Relaxed point defects in VTe4 (P4/mcc)

Each is one defect in a periodic cell, named by the atoms that it adds and removes. Nearby atoms may have rearranged, and its site needn't be the most stable one. Unless it was free, the lattice is the bulk crystal's, which may come from another functional.

One interstitial Au atom (AuTe64V16, net moment 7.4 μB), relaxed in r2SCAN+rVV10 with the lattice free:
81
Lattice="0 0 14.2436 12.858 -0.0009 -7.1218 -12.859 12.8663 14.2436" pbc="T T T"
Te 8.424 0.935 -3.587
V 6.439 0.003 -1.766
Te 10.828 0.889 -0.015
Te 5.568 4.401 -0.01
Te 4.445 0.905 0.051
Te 7.325 2.005 0.064
V 6.448 0.034 2.022
Te 1.918 0.968 3.534
Te 8.524 0.972 3.534
Te -0.886 2.044 3.534
Te 5.502 2.153 3.534
Te 0.896 4.479 3.534
Te 7.361 4.454 3.534
Te 4.391 5.598 3.534
Te 1.998 7.354 3.534
V 6.448 0.034 5.046
V 0.022 6.459 5.418
Te 4.445 0.905 7.017
Te 7.325 2.005 7.005
Te 10.828 0.889 7.084
Te 0.911 2.048 7.092
Te -0.907 4.372 7.083
Te 5.568 4.401 7.078
Te -4.379 5.544 7.106
Te 2.091 5.52 7.084
Te 4.408 7.349 7.114
Te -2.055 7.362 7.089
Te 0.937 8.518 7.11
Te -0.891 10.834 7.081
V 6.439 0.003 8.835
V 0.014 6.425 8.764
V 0.03 0.015 8.864
V -6.427 6.454 8.87
V -0.01 12.862 8.858
Te 2.074 0.896 10.656
Te -0.885 2.002 10.656
Te 5.559 2.034 10.656
Te 0.864 4.393 10.656
Te 7.366 4.408 10.656
Te -2.006 5.544 10.656
Te 4.487 5.509 10.656
Te 2.057 7.198 10.656
Te -4.404 7.343 10.656
Te -0.91 8.346 10.656
Te -7.329 8.477 10.656
Te -5.539 10.835 10.656
Te 0.755 10.795 10.656
Te -2.075 11.997 10.656
V 0.03 0.015 12.449
V -6.427 6.454 12.443
V 0.014 6.425 12.548
V -0.01 12.862 12.455
Te 0.911 2.048 14.22
Te -0.907 4.371 14.23
Te -4.379 5.544 14.206
Te 2.091 5.52 14.229
Te 4.408 7.349 14.199
Te -2.055 7.362 14.223
Te -5.533 8.494 14.224
Te 0.937 8.518 14.202
Te -0.891 10.834 14.231
Te -10.798 11.998 14.244
Te -7.297 10.887 14.327
Te -4.417 11.994 14.298
V 0.022 6.459 15.894
V -6.398 6.442 15.98
Te -1.92 5.532 17.778
Te -4.333 7.278 17.778
Te -7.184 8.497 17.778
Te -0.855 8.459 17.778
Au -9.638 9.646 17.778
Te -5.416 10.856 17.778
Te 0.91 10.861 17.778
Te -1.993 11.992 17.778
Te -8.517 12.107 17.778
V -6.398 6.442 19.576
Te -7.297 10.887 21.229
Te -5.533 8.494 21.332
Te -10.798 11.998 21.312
Te -4.417 11.994 21.258
Te -8.436 11.966 24.9
